Relaxed crystal structures

InSb (P63mc), relaxed in r2SCAN+rVV10:
{"group": "P6_3mc", "cell": {"a": 4.604, "c": 15.103}, "sites": [["In", "2a", 0, 0, 0], ["In", "2b", "1/3", "2/3", 0.2496], ["Sb", "2a", 0, 0, 0.1867], ["Sb", "2b", "1/3", "2/3", 0.4373]]}

InSb (Fm-3m), relaxed in r2SCAN+rVV10:
{"group": "Fm-3m", "cell": {"a": 6.054}, "sites": [["In", "4a", 0, 0, 0], ["Sb", "4b", 0.5, 0.5, 0.5]]}
